Relaxed structures: amorphous Ni50W24Ir14B12

A learned potential made each cell by melting and quenching, and DFT then relaxed it at 0 K.

A cell of the glass, with its volume free (12 B, 14 Ir, 50 Ni and 24 W atoms), relaxed in r2SCAN:
100
Lattice="10.6072 0 0 0 10.6072 0 0 0 10.6072" pbc="T T T"
Ir 6.758 6.146 0.04
B 0.422 3.024 0.052
Ni 2.429 3.611 0.244
Ni 9.741 9.854 0.308
B 3.211 7.574 0.35
Ni 1.448 8.829 0.581
B 4.308 8.857 0.748
B 0.931 0.198 0.752
B 7.591 4.299 0.855
Ir 6.891 2.148 1.015
Ni 9.241 5.555 0.983
Ni 1.957 6.263 1.13
W 4.271 2.387 1.232
Ni 5.58 4.364 1.433
Ni 7.352 10.258 1.356
Ni 10.131 1.512 1.498
W 4.794 6.707 1.728
Ir 7.873 7.865 1.721
Ni 3.381 10.438 1.699
Ir 0.621 4.117 1.905
W 10.466 7.54 1.993
Ni 8.784 3.396 2.172
Ni 5.432 9.003 2.341
W 2.023 1.968 2.425
Ni 3.284 4.531 2.357
Ni 7.393 5.432 2.596
Ni 9.335 9.707 2.575
W 2.794 8.2 2.849
W 5.554 0.777 2.889
Ir 1.092 10.204 2.86
Ni 8.253 1.164 3.068
Ni 1.566 6.026 3.446
W 6.744 3.059 3.596
W 9.653 5.361 3.556
Ni 5.201 5.097 3.741
Ni 6.507 7.211 3.856
W 10.173 2.393 4.026
Ir 3.961 2.657 4.106
B 4.336 6.88 4.057
W 7.186 9.732 4.066
Ni 3.319 10.56 4.107
Ni 1.621 3.784 4.155
Ni 8.874 7.944 4.16
Ni 0.532 8.008 4.282
B 7.135 5.088 4.644
Ni 9.871 10.547 4.646
Ni 4.824 8.748 4.663
Ni 1.623 1.345 4.972
Ir 2.646 7.355 5.346
W 3.388 4.881 5.447
Ir 5.358 0.697 5.537
Ni 8.349 6.281 5.646
B 7.274 7.916 5.615
W 7.879 1.461 5.653
Ni 5.859 3.788 5.679
Ir 8.876 3.846 5.663
W 0.445 5.701 5.763
Ni 5.691 6.299 5.945
W 1.229 9.721 5.921
B 3.266 0.324 6.119
Ni 8.39 9.52 6.247
Ni 1.063 3.174 6.326
Ni 10.132 7.948 6.433
Ni 3.498 2.338 6.705
W 10.204 1.126 6.934
Ir 5.898 8.886 6.939
Ni 3.292 9.115 7.131
B 9.208 5.403 7.255
B 1.582 7.54 7.308
Ni 7.174 4.845 7.392
Ni 5.91 2.347 7.498
Ni 3.713 6.868 7.602
Ni 7.129 0.298 7.695
W 4.626 4.49 7.744
Ir 1.971 5.136 7.772
Ni 2.145 0.549 7.873
W 8.035 7.39 7.927
Ni 8.196 2.533 8.031
W 4.642 0.318 8.146
Ni 10.222 3.763 8.071
Ni 10.58 6.506 8.224
Ir 0.786 9.121 8.448
Ni 5.807 6.643 8.469
Ni 9.055 9.678 8.544
B 4.755 8.336 8.584
W 1.887 2.865 8.67
Ni 8.698 5.21 9.198
Ni 4.24 2.463 9.326
Ni 2.053 7.1 9.413
Ir 0.051 1.229 9.542
W 6.43 3.781 9.561
Ni 3.339 9.25 9.638
W 8.032 0.844 9.834
W 6.879 8.734 9.9
Ni 0.506 5.016 10.087
W 4.003 5.399 10.128
W 9.444 7.56 10.09
Ni 2.545 0.977 10.357
Ni 9.029 3.139 10.372
Ir 5.207 0.179 10.602

A cell of the glass, with its volume free (12 B, 14 Ir, 50 Ni and 24 W atoms), relaxed in r2SCAN:
100
Lattice="10.5957 0 0 0 10.5957 0 0 0 10.5957" pbc="T T T"
Ir 7.434 5.747 0.131
W 3.108 9.14 0.16
Ir 5.936 10.517 0.179
Ni 5.326 8.037 0.34
Ni 3.042 6.631 0.443
Ni 1.418 3.283 0.475
B 9.673 9.15 0.719
W 3.319 1.284 0.919
Ni 0.621 7.819 0.937
Ir 3.752 4.068 0.993
Ir 0.953 10.38 1.08
B 6.255 1.67 1.315
Ni 6.473 3.697 1.265
W 7.696 8.174 1.365
W 8.548 0.435 1.493
Ni 9.401 5.89 1.609
B 10.538 4.102 1.688
Ni 10.578 1.993 1.789
Ni 5.081 6.133 1.757
B 4.248 7.99 2.122
Ni 1.656 5.034 2.192
B 2.88 10.088 2.287
Ni 8.724 3.367 2.521
Ni 2.3 8.079 2.475
W 5.279 10.242 2.54
Ni 4.848 2.414 2.571
Ni 7.177 5.652 2.636
Ni 2.397 2.796 2.75
B 5.052 4.432 2.789
Ni 9.921 9.194 2.77
Ni 7.036 1.514 3.205
B 3.445 0.899 3.254
Ir 0.285 6.71 3.363
Ni 5.933 7.906 3.397
Ni 7.631 9.759 3.449
W 1.234 0.468 3.58
Ni 9.359 0.95 3.728
W 8.475 7.368 3.789
W 0.281 3.378 3.942
Ni 6.669 3.693 3.899
W 4.053 6.391 4.072
Ni 8.975 5.073 4.306
B 2.047 7.296 4.311
W 3.578 9.15 4.34
Ni 4.947 1.294 4.634
Ir 4.249 3.878 4.703
Ni 0.89 8.868 4.669
Ni 2.593 2.007 4.936
Ni 6.431 5.877 4.904
Ir 1.844 5.188 4.98
Ni 5.856 9.717 5.039
Ni 8.664 2.892 5.099
B 6.922 8.141 5.231
Ir 9.003 9.206 5.557
W 7.66 0.879 5.668
Ir 0.167 1.559 5.795
W 10.28 6.714 5.924
Ni 2.311 10.486 5.976
Ni 5.162 7.52 6.078
B 5.58 0.564 6.338
W 6.122 3.059 6.306
Ni 10.387 4.124 6.379
W 2.54 7.661 6.439
Ni 7.994 4.688 6.482
Ni 7.794 7.008 6.531
Ni 3.699 5.482 6.732
W 2.165 3.389 6.938
Ir 3.875 1.496 7.136
W 0.545 9.299 7.063
Ni 4.526 9.568 7.126
Ni 6.945 9.348 7.185
Ni 5.947 5.573 7.367
Ni 1.194 5.647 7.531
Ir 9.122 0.211 7.735
W 8.893 2.7 7.833
Ni 9.3 8.057 7.956
Ir 1.201 1.108 8.167
Ni 4.574 3.674 8.158
W 6.442 1.221 8.256
Ni 2.593 9.644 8.359
W 9.298 5.471 8.462
W 4.07 7.368 8.614
Ni 0.525 3.572 8.785
Ni 6.942 3.862 8.83
W 6.929 7.325 8.841
B 5.587 9.213 8.935
Ir 1.448 7.568 9.069
Ni 2.697 4.941 9.187
Ni 4.154 0.397 9.274
Ni 2.903 2.49 9.363
Ni 10.587 9.561 9.514
W 7.992 9.64 9.66
Ir 5.08 5.423 9.825
Ni 9.928 1.352 9.984
Ni 5.214 2.437 10.205
Ni 9.313 7.393 10.202
B 1.306 1.428 10.309
Ni 7.598 1.903 10.346
W 0.615 5.551 10.45
W 9.073 3.808 10.552

A cell of the glass, with its volume free (12 B, 14 Ir, 50 Ni and 24 W atoms), relaxed in r2SCAN:
100
Lattice="10.6365 0 0 0 10.6365 0 0 0 10.6365" pbc="T T T"
Ni 2.803 7.238 0.241
Ni 5.222 7.447 0.437
Ir 3.548 2.947 0.462
W 6.403 3.142 0.493
B 0.174 4.256 0.477
Ni 9.002 2.528 0.633
Ir 2.238 0.606 0.776
W 8.562 5.228 0.81
W 5.175 0.994 0.902
Ni 7.492 7.374 1.038
Ni 6.522 9.574 0.955
Ni 0.833 6.083 1.078
Ni 9.797 7.699 1.275
Ni 1.242 8.951 1.257
Ni 5.872 5.335 1.397
W 3.894 9.311 1.445
W 10.429 0.463 1.531
W 3.252 5.125 1.616
Ni 1.248 2.896 1.718
Ni 8.55 9.49 2.259
W 7.432 1.173 2.383
Ni 10.175 4.449 2.354
Ni 3.584 1.42 2.66
Ni 5.15 3.392 2.745
Ir 7.624 3.794 2.73
B 7.038 6.175 2.717
Ir 2.763 7.435 2.722
B 10.436 9.033 2.733
Ni 9.744 2.272 3.042
Ni 1.454 5.188 3.23
Ni 8.892 6.308 3.178
Ni 5.34 10.447 3.179
W 6.598 8.347 3.267
Ni 0.417 7.245 3.448
Ni 1.292 1.332 3.631
Ni 2.877 3.385 3.562
W 4.986 5.872 3.62
B 0.828 3.333 3.857
Ni 9.841 0.115 4.007
Ni 1.383 9.415 3.961
Ni 9.357 4.106 4.54
W 4.229 8.387 4.504
Ni 7.496 10.345 4.546
Ir 3.336 0.249 4.738
W 5.307 1.906 4.72
W 9.186 8.434 4.73
Ni 8.013 2.047 4.758
Ni 7.228 6.542 4.834
Ni 2.87 6.05 4.883
Ni 4.267 4.144 5.305
W 6.764 4.181 5.274
B 1.231 0.329 5.535
Ni 0.944 4.637 5.454
W 10.455 2.18 5.649
B 0.545 9.288 5.759
Ni 5.486 10.221 5.797
W 2.465 2.446 5.881
W 9.461 6.007 5.862
Ir 0.997 7.314 5.998
Ir 5.086 6.378 6.232
B 3.226 7.373 6.383
W 6.949 8.406 6.427
Ni 2.594 9.293 6.372
Ni 9.873 10.479 6.512
B 8.55 1.345 6.632
Ni 8.648 3.526 6.849
Ir 6.533 1.665 6.968
W 2.746 4.985 7.175
Ir 7.432 6.025 7.345
W 3.861 0.631 7.439
Ir 9.328 8.125 7.539
Ni 1.202 1.037 7.648
Ni 0.645 3.514 7.596
W 5.517 4.088 7.649
Ni 4.615 8.668 7.59
B 6.038 10.237 7.787
Ni 0.88 9.253 7.855
Ni 0.242 5.964 7.986
Ni 8.018 10.376 8.01
Ni 9.473 1.765 8.411
Ir 2.65 7.183 8.414
Ir 2.939 2.845 8.548
Ni 7.452 3.129 8.977
Ni 5.254 1.951 9.14
W 6.881 8.316 9.191
B 2.35 0.763 9.297
Ir 9.585 4.294 9.321
B 4.244 8.116 9.542
Ni 8.922 6.857 9.63
Ni 2.7 9.483 9.618
Ni 5.087 10.049 9.602
W 4.19 5.229 9.737
Ir 6.653 5.596 9.682
Ni 1.647 4.91 9.753
W 0.505 7.814 9.788
Ni 0.423 10.434 9.785
W 0.731 2.401 9.929
Ni 7.342 0.853 10.131
B 9.363 0.787 10.191
Ni 8.877 9.385 10.31

A cell of the glass, with its volume free (12 B, 14 Ir, 50 Ni and 24 W atoms), relaxed in r2SCAN:
100
Lattice="10.61 0 0 0 10.61 0 0 0 10.61" pbc="T T T"
W 5.239 7.906 0.003
Ni 2.619 9.093 0.142
Ni 3.907 4.889 0.153
W 6.755 5.636 0.288
Ni 0.247 7.373 0.335
W 4.677 10.581 0.313
B 5.021 2.271 0.427
Ni 2.538 2.842 0.399
Ni 0.872 4.881 0.393
Ni 8.114 7.842 0.433
W 8.621 0.308 0.534
W 10.544 2.472 0.566
Ir 7.925 3.248 0.613
B 10.523 9.308 0.819
W 2.67 6.806 0.852
Ni 9.197 5.737 1.182
Ni 6.465 1.309 1.553
Ni 5.526 3.758 1.613
W 6.585 9.281 1.727
Ir 2.524 0.312 1.868
Ni 10.555 0.39 2.152
W 5.06 6.184 2.304
Ni 1.301 8.695 2.258
Ni 10.053 3.992 2.417
Ir 2.763 4.55 2.431
Ir 9.391 8.648 2.421
Ni 3.974 2.217 2.48
Ni 8.677 2.078 2.602
Ni 1.273 2.385 2.556
W 3.884 8.64 2.571
W 0.745 6.186 2.67
Ir 7.543 6.882 2.664
W 7.544 4.31 3.047
Ni 5.02 0.168 3.216
B 2.925 6.631 3.216
W 8.056 10.55 3.422
Ni 6.268 2.308 3.561
B 2.418 9.857 3.814
B 2.712 2.992 3.949
B 0.006 7.778 4.065
W 4.719 4.227 4.199
Ni 10.176 1.516 4.296
Ni 0.856 3.94 4.296
Ir 9.455 5.838 4.278
Ir 6.119 8.68 4.297
Ni 0.198 9.742 4.43
Ni 2.021 8.028 4.493
Ir 2.038 1.065 4.675
B 8.008 1.921 4.66
Ni 4.295 7.044 4.692
Ni 9.16 3.507 4.913
W 6.655 5.884 4.946
Ni 2.31 5.715 4.994
W 8.542 8.266 5.024
Ni 4.41 1.921 5.076
Ni 6.466 0.664 5.251
Ni 6.806 3.307 5.623
W 4.066 9.6 5.619
Ni 8.951 0.073 5.77
B 0.337 0.587 5.942
Ni 2.609 3.525 5.924
Ni 0.3 7.549 6.177
Ni 0.304 5.124 6.372
Ni 0.358 2.53 6.519
Ir 4.392 5.214 6.535
Ni 1.679 9.749 6.488
Ni 8.535 6.359 6.613
Ni 6.995 9.509 6.65
W 2.879 7.431 6.93
W 5.904 7.383 6.884
W 2.953 1.466 7.051
B 2.22 5.199 7.143
W 7.706 1.537 7.256
Ni 5.113 2.923 7.308
Ir 8.883 3.887 7.349
Ni 9.1 8.678 7.389
Ir 5.261 0.482 7.549
Ni 6.615 4.941 7.61
Ir 10.303 0.318 7.901
Ni 4.572 8.825 8.353
Ni 3.191 3.935 8.47
W 10.147 6.577 8.516
W 0.663 3.992 8.562
W 1.101 8.588 8.6
Ni 2.814 10.368 8.722
Ir 7.578 6.955 8.845
Ni 1.458 1.82 8.943
Ni 4.632 6.273 8.875
B 7.552 3.508 8.969
Ni 2.018 6.058 9.098
Ni 9.267 2.21 9.196
W 6.983 9.468 9.173
Ni 4.024 1.854 9.344
B 3.184 7.745 9.3
Ir 6.766 1.389 9.644
Ni 5.649 3.731 9.605
Ni 9.227 4.672 9.732
Ni 9.514 9.071 9.675
Ni 0.676 0.077 10.347
B 2.545 0.878 10.4

A cell of the glass, with its volume free (12 B, 14 Ir, 50 Ni and 24 W atoms), relaxed in r2SCAN:
100
Lattice="10.5865 0 0 0 10.5865 0 0 0 10.5865" pbc="T T T"
W 5.455 2.869 0.157
Ni 2.523 8.651 0.196
Ni 2.637 6.333 0.274
Ni 9.095 1.419 0.457
Ir 0.1 9.826 0.635
Ni 6.73 0.671 0.767
B 6.856 4.431 0.772
W 4.473 10.109 0.888
Ir 6.624 8.692 0.976
Ni 2.405 4.13 1.083
Ni 0.485 5.629 1.166
W 9.22 7.637 1.212
Ni 0.819 1.661 1.278
Ni 4.644 5.252 1.258
Ir 3.288 1.788 1.404
Ni 6.842 6.325 1.371
Ir 8.736 4.721 1.605
B 9.798 2.805 1.836
Ni 4.114 7.667 1.777
Ni 8.583 10.129 1.994
B 5.417 1.616 2.111
Ir 1.391 7.625 2.198
W 2.043 10.175 2.24
Ni 7.641 2.178 2.37
Ni 6.274 4.16 2.682
Ni 0.902 3.753 2.86
B 5.31 8.816 2.932
Ni 6.384 10.536 3.038
W 3.939 3.536 3.051
Ni 9.865 6.485 3.234
Ni 10.22 9.005 3.323
W 10.123 1.178 3.418
W 7.638 8.142 3.43
Ir 2.725 5.77 3.477
W 5.377 6.495 3.55
Ni 2.009 1.783 3.703
W 9.197 3.71 3.843
W 3.978 0.229 3.853
Ni 3.247 8.414 3.858
Ni 7.697 5.723 3.975
Ni 5.663 2.014 4.111
B 7.796 1.71 4.267
Ni 1.388 10.138 4.627
Ir 8.412 10.272 4.635
B 2.289 4.03 4.769
Ni 0.536 5.247 4.804
Ni 1.069 7.634 4.772
Ni 6.982 3.613 5.008
Ir 5.645 9.089 5.098
Ni 0.577 2.948 5.229
Ni 3.552 2.352 5.447
Ir 4.512 4.685 5.404
Ni 9.103 7.197 5.452
B 2.645 0.629 5.731
Ni 4.233 7.14 5.659
Ni 8.935 2.239 5.853
Ni 6.857 1.054 6.022
Ni 8.814 4.764 5.971
Ni 10.301 9.154 6.107
B 5.421 2.605 6.227
W 6.767 6.611 6.16
Ni 2.239 6.258 6.383
W 2.739 9.043 6.41
W 0.314 0.9 6.568
W 4.683 0.332 6.85
B 0.941 7.656 6.936
W 7.628 9.225 6.925
Ni 0.026 5.767 7.021
Ir 2.091 3.896 7.051
Ir 6.313 4.254 7.303
B 8.193 3.239 7.499
Ni 5.235 8.246 7.514
Ni 2.406 0.974 7.789
W 4.357 5.824 7.796
B 9.625 9.996 7.812
Ni 8.501 1.052 7.944
Ni 4.16 2.96 7.866
Ir 10.234 3.215 7.856
W 9.551 7.648 8.135
Ni 8.279 5.419 8.15
Ni 6.263 1.903 8.27
Ni 2.562 7.352 8.581
W 1.026 9.377 8.576
Ni 3.635 9.535 8.822
W 1.188 5.326 9.068
W 6.107 10.061 9.084
Ni 0.12 1.062 9.179
W 7.225 7.442 9.201
Ni 4.254 1.191 9.485
W 2.153 2.689 9.614
B 7.504 1.312 9.721
Ir 7.947 3.382 9.71
Ni 3.738 4.544 9.723
Ni 6.089 5.228 9.656
W 8.568 9.774 9.848
Ni 9.378 5.877 10.046
W 4.719 7.493 9.977
Ni 0.539 7.503 10.15
Ni 2.176 0.315 10.24
Ir 10.515 3.565 10.47

A cell of the glass, with its volume free (12 B, 14 Ir, 50 Ni and 24 W atoms), relaxed in r2SCAN:
100
Lattice="10.6256 0 0 0 10.6256 0 0 0 10.6256" pbc="T T T"
B 4.607 3.195 0.145
W 6.379 7.498 0.139
W 7.575 3.284 0.243
W 9.109 8.2 0.204
Ni 9.525 1.868 0.324
B 3.648 4.746 0.312
Ni 7.872 0.086 0.521
Ni 5.847 9.735 0.534
W 1.418 7.472 0.586
W 1.49 4.809 0.722
Ir 5.718 5.082 0.739
Ni 3.807 8.518 0.73
Ir 5.786 1.665 0.976
Ni 3.284 1.69 1.06
Ni 0.999 2.108 1.292
Ni 1.886 10.204 1.315
Ni 9.986 6.084 1.452
Ni 10.076 10.535 1.549
Ni 3.478 6.285 1.809
Ir 7.663 6.323 2.131
Ni 9.297 3.671 2.194
Ni 4.227 10.402 2.223
B 6.23 10.45 2.335
W 4.047 3.707 2.419
Ni 10.6 8.452 2.353
W 7.898 8.911 2.433
W 8.049 1.231 2.605
Ni 6.743 3.573 2.595
Ni 5.374 8.305 2.615
W 2.722 8.497 3.022
Ir 1.206 6.357 3.136
B 0.821 10.341 3.114
W 1.487 3.704 3.161
Ni 5.429 5.801 3.251
Ir 2.554 1.301 3.358
Ir 10.482 1.693 3.518
W 5.323 1.579 3.674
W 9.466 7.055 4.101
Ni 3.374 5.447 4.287
Ni 6.879 7.439 4.316
Ni 8.272 2.723 4.441
W 7.475 4.993 4.449
Ir 9.229 10.057 4.363
Ir 10.129 4.63 4.541
Ni 0.775 8.771 4.557
W 6.506 10.16 4.603
Ni 5.352 3.777 4.665
Ni 3.921 10.307 4.741
W 4.493 7.787 4.891
Ni 2.974 3.216 5.155
B 1.544 5.021 5.171
B 2.637 8.961 5.347
W 1.425 0.347 5.376
Ni 2.079 7.003 5.526
B 8.062 8.495 5.483
Ni 5.587 5.872 5.924
Ni 9.755 1.549 5.987
Ni 4.408 1.58 6.099
Ni 7.984 6.415 6.342
W 6.843 2.113 6.369
Ni 0.773 3.363 6.384
Ir 9.88 8.231 6.487
Ir 8.834 3.935 6.688
Ir 6.284 8.267 6.734
W 8.068 10.47 6.828
Ni 4.954 3.816 6.917
W 2.9 5.11 6.96
W 0.016 5.866 6.97
Ni 1.673 8.761 7.011
B 1.122 1.542 7.31
Ni 3.841 7.414 7.341
Ni 2.828 0.267 7.53
Ni 0.015 10.478 7.496
Ni 5.627 10.6 7.54
Ni 2.79 2.702 7.598
B 9.089 9.111 8.33
W 9.845 2.29 8.418
Ni 6.986 3.972 8.457
B 9.033 4.997 8.545
Ir 6.018 6.351 8.484
Ni 1.833 6.629 8.538
Ni 8.449 7.245 8.522
W 5.03 2.101 8.668
Ni 1.102 4.268 8.678
Ni 0.168 8.373 8.903
Ir 7.447 1.378 9.007
Ni 5.021 8.65 9.014
Ni 4.548 4.483 9.112
Ni 7.321 9.427 9.106
W 2.557 8.921 9.242
W 1.426 0.884 9.549
Ni 10.39 6.181 9.604
Ni 9.638 10.484 9.622
Ir 4.031 0.224 9.89
Ni 2.76 3.059 9.954
Ni 3.817 6.589 9.971
B 0.674 2.875 10.113
Ni 7.99 5.645 10.215
Ni 9.805 4.122 10.348
B 0.57 9.55 10.545
